Relaxed crystal structures

BeAl2TiO6 (Pnma), relaxed in r2SCAN:
{"group": "Pbnm", "cell": {"a": 4.459, "b": 9.648, "c": 8.165}, "sites": [["Al", "8d", 0.9904, 0.6331, 0.4308], ["Ti", "4c", 0.9745, 0.9139, 0.25], ["Be", "4c", 0.4243, 0.7206, 0.25], ["O", "4c", 0.7786, 0.7138, 0.25], ["O", "4c", 0.2563, 0.5668, 0.25], ["O", "8d", 0.2499, 0.7894, 0.0928], ["O", "8d", 0.7234, 0.9641, 0.0825]]}

Be2AlNbO6 (R-3), relaxed in r2SCAN:
{"group": "R-3", "cell": {"a": 4.724, "c": 13.852}, "sites": [["Nb", "3a", 0, 0, 0], ["Al", "3b", 0, 0, 0.5], ["Be", "6c", 0, 0, 0.2414], ["O", "18f", 0.3273, 0.9944, 0.2475]]}
